Relaxed structures: R-3m HgIn(01-12) on P63/mmc Sm(0001)

4 cells of HgIn(01-12) on 6 of Sm(0001), with [2-1-10] along [11-20]; the film is strained by −1.1% and −2.1% in the plane and +1.9% along its normal. The learned potential PET-MAD placed the film on the substrate, for up to three pairs of terminations. DFT then relaxed up to 6 Å on each side of the interface, with the rest of the substrate held and the rest of the film rigid, and the same atoms of each slab alone.

The interface (20 Hg, 20 In and 24 Sm atoms), relaxed in r2SCAN+rVV10:
64
Lattice="3.6313 0 0 0 18.869 0 0 0 35.84" pbc="T T F"
Sm 0.002 2.089 6.578
Sm 1.817 5.233 6.578
Sm 0.002 8.378 6.578
Sm 1.817 11.523 6.578
Sm 0.002 14.668 6.578
Sm 1.817 17.813 6.578
Sm 0.005 0.001 9.362
Sm 1.821 3.146 9.362
Sm 0.005 6.291 9.362
Sm 1.821 9.436 9.362
Sm 0.005 12.581 9.362
Sm 1.821 15.725 9.362
Sm 1.796 1.035 12.269
Sm 3.618 4.208 12.286
Sm 0.025 10.469 12.269
Sm 1.835 13.643 12.284
Sm 1.82 7.296 12.381
Sm 0.003 16.731 12.381
Sm 3.578 0.038 15.128
Sm 1.785 3.106 15.072
Sm 1.872 9.474 15.128
Sm 0.036 12.542 15.068
Sm 0.016 6.231 15.388
Sm 1.804 15.665 15.387
Hg 3.555 2.694 17.6
Hg 1.896 12.129 17.595
Hg 1.895 7.653 17.703
Hg 3.555 17.086 17.704
In 1.744 0.48 17.831
In 0.075 9.916 17.833
In 1.728 4.889 17.933
In 0.092 14.323 17.931
Hg 0.952 1.522 20.504
Hg 0.907 6.25 20.481
Hg 0.857 10.957 20.505
Hg 0.9 15.684 20.483
In 2.843 3.842 20.573
In 2.716 8.586 20.562
In 2.597 13.278 20.569
In 2.723 18.021 20.561
Hg 2.723 0.023 23.388
In 0.907 2.382 23.388
Hg 2.723 4.74 23.388
In 0.907 7.099 23.388
Hg 2.723 9.458 23.388
In 0.907 11.816 23.388
Hg 2.723 14.175 23.388
In 0.907 16.534 23.388
In 2.725 1.049 26.198
In 2.725 5.766 26.198
In 2.725 10.483 26.198
In 2.725 15.201 26.198
Hg 0.905 3.381 26.299
Hg 0.905 8.099 26.299
Hg 0.905 12.816 26.299
Hg 0.905 17.533 26.299
In 0.876 0.112 28.975
In 0.876 4.829 28.975
In 0.876 9.547 28.975
In 0.876 14.264 28.975
Hg 2.691 2.464 29.326
Hg 2.691 7.182 29.326
Hg 2.691 11.899 29.326
Hg 2.691 16.616 29.326

The strained slab of R-3m HgIn(01-12) alone (20 Hg and 20 In atoms), relaxed in r2SCAN+rVV10:
40
Lattice="3.6313 0 0 0 18.869 0 0 0 25.6" pbc="T T F"
Hg 2.705 2.367 6.935
Hg 2.705 7.084 6.935
Hg 2.705 11.802 6.935
Hg 2.705 16.519 6.935
In 0.888 0.013 7.21
In 0.888 4.73 7.21
In 0.888 9.447 7.21
In 0.888 14.165 7.21
Hg 0.928 1.429 9.915
Hg 0.928 6.147 9.915
Hg 0.928 10.864 9.915
Hg 0.928 15.581 9.915
In 2.742 3.775 9.967
In 2.742 8.492 9.967
In 2.742 13.21 9.967
In 2.742 17.927 9.967
Hg 2.74 0.052 12.802
In 0.925 2.411 12.802
Hg 2.74 4.77 12.802
In 0.925 7.128 12.802
Hg 2.74 9.487 12.802
In 0.925 11.846 12.802
Hg 2.74 14.204 12.802
In 0.925 16.563 12.802
In 2.742 1.078 15.612
In 2.742 5.796 15.612
In 2.742 10.513 15.612
In 2.742 15.23 15.612
Hg 0.922 3.411 15.713
Hg 0.922 8.128 15.713
Hg 0.922 12.845 15.713
Hg 0.922 17.563 15.713
In 0.893 0.141 18.389
In 0.893 4.859 18.389
In 0.893 9.576 18.389
In 0.893 14.293 18.389
Hg 2.709 2.494 18.74
Hg 2.709 7.211 18.74
Hg 2.709 11.928 18.74
Hg 2.709 16.646 18.74
